Relaxed crystal structures

ZrAsBr (Pmmn), relaxed in r2SCAN+D4:
{"group": "Pmmn", "origin": 2, "cell": {"a": 3.84, "b": 5.34, "c": 7.955}, "sites": [["Zr", "2a", 0.25, 0.25, 0.1183], ["As", "2b", 0.25, 0.75, 0.1183], ["Br", "2b", 0.25, 0.75, 0.6337]]}

HfAsI (Pmmn), relaxed in r2SCAN+D4:
{"group": "Pmmn", "origin": 2, "cell": {"a": 3.927, "b": 5.287, "c": 8.787}, "sites": [["Hf", "2a", 0.25, 0.25, 0.1023], ["As", "2b", 0.25, 0.75, 0.103], ["I", "2b", 0.25, 0.75, 0.6481]]}

HfAsI (P3m1), relaxed in r2SCAN+D4:
{"group": "P3m1", "cell": {"a": 3.914, "c": 6.593}, "sites": [["Hf", "1a", 0, 0, 0], ["As", "1b", "1/3", "2/3", 0.8066], ["I", "1c", "2/3", "1/3", 0.308]]}

HfAsI (P21/m), no spin, relaxed in r2SCAN+D4:
{"group": "P2_1/m", "cell": {"a": 6.979, "b": 3.951, "c": 6.654, "beta": 92.43}, "sites": [["Hf", "2e", 0.7937, 0.25, -0.0159], ["As", "2e", 0.0903, 0.25, 0.2315], ["I", "2e", 0.4103, 0.25, 0.7475]]}

HfSbI (Pmmn), relaxed in r2SCAN+D4:
{"group": "Pmmn", "origin": 2, "cell": {"a": 4.028, "b": 5.692, "c": 8.579}, "sites": [["Hf", "2a", 0.25, 0.25, 0.1129], ["Sb", "2b", 0.25, 0.75, 0.1279], ["I", "2b", 0.25, 0.75, 0.6374]]}
